Relaxed point defects in AgO6YCaHg2Sr (P21/m)

Each is one defect in a periodic cell, named by the atoms that it adds and removes. Nearby atoms may have rearranged, and its site needn't be the most stable one. Unless it was free, the lattice is the bulk crystal's, which may come from another functional.

Na in place of one Hg atom (Ag8Ca8Hg15NaO48Sr8Y8, charge -1), loosely relaxed in r2SCAN+rVV10:
96
Lattice="6.1666 -7.2014 0.0008 6.1666 7.2014 0.0008 2.7453 0 18.2029" pbc="T T T"
Ag 7.846 -4.503 0.018
Ag 4.608 -2.711 0.045
Ag 1.712 -0.874 0.028
Ag 7.88 -0.929 0.029
Ag 4.602 0.837 0.034
Ag 10.775 0.907 0.046
Ag 7.887 2.699 0.007
Ag 4.602 4.561 0.034
O 8.034 2.7 2.048
O 8.006 -4.501 2.06
O 4.783 -2.72 2.08
O 1.867 -0.871 2.075
O 8.034 -0.93 2.076
O 4.81 0.838 2.052
O 10.95 0.919 2.081
O 4.809 4.562 2.052
Ca 5.857 2.7 2.933
Ca 5.9 -4.501 3.012
Y 9.026 -2.762 3.047
Y 2.794 -2.688 2.966
Ca 5.912 -0.937 2.989
Y 8.961 0.887 2.967
Y 2.859 0.961 3.047
Ca 5.913 6.337 2.989
O 3.84 2.7 4.141
O 7.04 -6.279 4.311
O 7.039 -2.724 4.311
O 3.792 -0.918 4.267
O 9.959 -0.884 4.268
O 7.006 0.887 4.253
O 9.919 2.7 4.255
O 7.006 4.513 4.253
Hg 5.862 0.924 5.901
Hg 5.861 4.474 5.9
Hg 5.994 -2.766 6.029
Hg 2.785 -0.95 6.011
Hg 8.951 -0.852 6.012
Hg 12.162 0.964 6.03
Hg 8.951 2.7 6.02
Na 9.255 -4.503 6.168
O 10.889 -2.763 7.57
O 4.725 0.957 7.571
O 4.787 -2.698 7.658
O 7.885 -0.852 7.72
O 10.954 0.894 7.658
O 7.913 2.699 7.746
O 7.885 6.249 7.72
O 7.826 -4.503 7.813
Sr 5.84 -4.503 9.042
Sr 8.887 -2.732 9.011
Sr 5.819 -0.865 8.974
Sr 11.985 -0.94 8.974
Sr 2.721 0.928 9.01
Sr 5.834 2.699 8.989
Sr 8.966 0.898 9.086
Sr 8.966 4.5 9.087
O 6.888 0.912 10.346
O 6.888 4.486 10.346
O 10.018 -4.502 10.422
O 6.87 -2.64 10.368
O 3.849 -0.873 10.426
O 10.016 -0.93 10.426
O 13.036 0.835 10.369
O 10 2.699 10.479
Hg 9.09 -4.503 12.192
Hg 6.028 -2.671 12.172
Hg 2.923 -0.882 12.199
Hg 9.09 -0.923 12.199
Hg 6.043 0.904 12.156
Hg 12.194 0.865 12.172
Hg 9.079 2.698 12.245
Hg 6.042 4.493 12.156
O 8.199 -4.504 13.985
O 5.255 -2.702 14.024
O 11.432 -2.703 14.008
O 8.202 -0.906 13.993
O 5.266 0.898 14.007
O 11.422 0.897 14.025
O 8.194 2.698 14.034
O 8.201 6.303 13.993
Y 6.252 -4.503 15.284
Ca 9.331 -2.703 15.274
Y 6.246 -0.906 15.29
Y 12.413 -0.899 15.291
Ca 3.164 0.898 15.273
Ca 9.33 0.894 15.29
Y 6.245 2.698 15.301
Ca 9.33 4.502 15.29
O 10.426 -4.503 16.177
O 7.205 -2.705 16.189
O 4.269 -0.895 16.186
O 10.436 -0.91 16.187
O 7.196 0.891 16.185
O 13.371 0.9 16.19
O 10.44 2.698 16.174
O 7.196 4.505 16.185

Na in place of one Hg atom (Ag8Ca8Hg15NaO48Sr8Y8, charge +1), loosely relaxed in r2SCAN+rVV10:
96
Lattice="6.1666 -7.2014 0.0008 6.1666 7.2014 0.0008 2.7453 0 18.2029" pbc="T T T"
Ag 7.876 -4.477 0.013
Ag 1.73 -0.903 0.002
Ag 7.908 2.715 0.005
Ag 4.57 4.568 0.006
Ag 4.576 -2.646 0.069
Ag 7.865 -0.906 0.066
Ag 10.713 0.899 0.068
O 4.759 0.857 2.017
O 4.733 4.601 2.028
O 7.955 -4.456 2.064
O 4.722 -2.651 2.115
O 1.797 -0.866 2.057
O 7.956 -0.897 2.128
O 10.842 0.937 2.106
O 7.995 2.736 2.05
Ca 5.819 2.752 2.806
Ca 5.81 -4.472 2.927
Ca 12.007 -0.842 2.943
Y 2.795 0.947 2.902
Y 2.729 -2.663 2.977
Y 8.977 -2.7 2.984
Ca 5.845 -0.878 3.012
Y 8.869 0.932 3.005
O 3.802 2.668 4.137
O 6.912 4.551 4.205
O 6.979 -6.191 4.315
O 3.711 -0.84 4.297
O 9.898 -0.845 4.281
O 6.853 0.965 4.314
O 9.862 2.734 4.268
O 7.009 -2.802 4.359
Na 8.262 -4.551 5.526
Hg 5.269 1.418 5.581
Hg 5.877 4.564 5.917
Hg 5.839 -2.699 5.977
Hg 8.867 -0.918 6.002
Hg 11.989 0.878 5.95
Hg 8.841 2.66 5.995
Hg 2.757 -0.849 6.072
O 4.157 1.536 7.466
O 9.038 -4.894 7.552
O 4.83 -2.725 7.709
O 11.088 -2.588 7.677
O 7.883 -1.058 7.745
O 10.989 0.897 7.689
O 7.894 2.626 7.758
O 8.036 6.351 7.871
Sr 9.088 -2.804 9.022
Sr 5.868 2.739 9.003
Sr 5.825 -4.557 9.103
Sr 5.92 -1.001 9.081
Sr 12.083 -0.887 9.068
Sr 8.945 0.805 9.054
Sr 8.966 4.42 9.083
Sr 2.868 0.763 9.458
O 6.998 -2.779 10.304
O 6.847 0.882 10.282
O 10.041 -0.984 10.401
O 13.086 0.931 10.422
O 10.046 2.596 10.41
O 6.94 4.476 10.372
O 3.996 -1.099 10.539
O 3.96 2.688 10.537
Hg 6.074 0.893 12.135
Hg 6.173 -2.762 12.152
Hg 9.161 -0.957 12.203
Hg 12.269 0.896 12.246
Hg 9.151 2.644 12.21
Hg 6.096 4.49 12.186
Hg 9.197 -4.48 12.314
Hg 3.047 -1.033 12.313
O 5.333 -2.726 13.97
O 11.455 -2.703 14.018
O 8.272 -0.93 13.987
O 5.297 0.892 13.98
O 8.26 2.695 13.987
O 8.246 6.29 14.04
O 8.243 -4.506 14.055
O 11.47 0.881 14.066
Y 6.3 -4.508 15.332
Ca 9.373 -2.705 15.332
Y 6.297 -0.917 15.258
Y 12.447 -0.915 15.327
Ca 3.205 0.883 15.323
Ca 9.378 0.883 15.294
Y 6.29 2.682 15.271
Ca 9.371 4.478 15.305
O 7.239 0.879 16.149
O 10.491 -4.517 16.182
O 7.233 -2.692 16.213
O 4.33 -0.925 16.164
O 10.476 -0.91 16.225
O 13.408 0.884 16.219
O 10.476 2.69 16.179
O 7.24 4.473 16.171
Ag 7.344 0.819 18.194

Na in place of one Hg atom (Ag8Ca8Hg15NaO48Sr8Y8, atomic moments summing to 0.7 μB), loosely relaxed in r2SCAN+rVV10:
96
Lattice="6.1666 -7.2014 0.0008 6.1666 7.2014 0.0008 2.7453 0 18.2029" pbc="T T T"
Ag 7.93 -4.496 0.01
Ag 1.78 -0.901 0.004
Ag 4.616 0.816 0.007
Ag 7.934 2.701 0.016
Ag 4.601 4.522 0.019
Ag 4.61 -2.66 0.064
Ag 7.912 -0.955 0.06
Ag 10.757 0.88 0.061
O 4.787 0.828 2.029
O 8.008 2.703 2.049
O 4.773 4.547 2.039
O 7.981 -4.493 2.059
O 4.753 -2.682 2.106
O 7.995 -0.954 2.109
O 1.83 -0.877 2.054
O 10.894 0.905 2.093
Ca 5.843 -4.5 2.942
Ca 5.847 2.695 2.892
Ca 5.876 6.329 2.946
Y 9.014 -2.751 3.003
Y 2.758 -2.691 2.966
Ca 5.888 -0.913 3.023
Y 2.832 0.932 2.952
Y 8.904 0.889 2.985
O 3.801 2.644 4.166
O 9.876 2.701 4.25
O 6.951 4.511 4.195
O 6.992 -6.232 4.311
O 7.012 -2.814 4.346
O 3.711 -0.902 4.275
O 9.917 -0.883 4.259
O 6.957 0.908 4.258
Na 8.324 -4.517 5.629
Hg 5.329 1.194 5.741
Hg 5.871 4.561 5.88
Hg 5.836 -2.709 5.968
Hg 8.881 -0.906 5.987
Hg 12.002 0.883 5.955
Hg 8.829 2.654 5.971
Hg 2.783 -0.842 6.07
O 11.076 -2.501 7.626
O 3.305 2.254 7.576
O 4.8 -2.708 7.686
O 7.91 -1.01 7.739
O 10.96 0.914 7.669
O 7.886 2.656 7.741
O 7.987 -4.732 7.884
O 8.055 6.344 7.865
Sr 5.77 2.746 8.855
Sr 5.886 -4.534 9.042
Sr 9.063 -2.8 8.989
Sr 5.915 -0.993 9.016
Sr 12.071 -0.858 9.043
Sr 8.94 0.838 9.048
Sr 8.959 4.409 9.086
Sr 2.808 0.81 9.42
O 6.781 0.934 10.208
O 6.974 -2.711 10.32
O 6.863 4.427 10.29
O 10.025 -0.954 10.399
O 10.058 2.605 10.421
O 3.974 -1.071 10.508
O 13.05 0.92 10.452
O 3.966 2.694 10.54
Hg 6.155 -2.733 12.149
Hg 6.07 0.919 12.082
Hg 6.085 4.459 12.13
Hg 9.167 -0.944 12.202
Hg 9.178 2.64 12.217
Hg 9.205 -4.479 12.307
Hg 3.057 -1.02 12.292
Hg 12.249 0.891 12.262
O 5.363 -2.74 13.993
O 11.518 -2.709 14.001
O 8.32 -0.931 14.008
O 5.359 0.882 13.962
O 8.314 2.683 14.008
O 8.299 6.285 14.045
O 8.283 -4.51 14.067
O 11.497 0.878 14.1
Y 6.34 -4.516 15.338
Ca 9.419 -2.716 15.321
Y 6.342 -0.92 15.254
Y 12.496 -0.926 15.321
Ca 3.256 0.88 15.311
Ca 9.419 0.872 15.319
Y 6.339 2.677 15.262
Ca 9.422 4.476 15.308
O 10.544 -4.523 16.173
O 7.28 -2.697 16.21
O 4.379 -0.922 16.165
O 10.528 -0.93 16.221
O 7.273 0.875 16.162
O 13.46 0.874 16.213
O 10.519 2.686 16.193
O 7.283 4.465 16.178
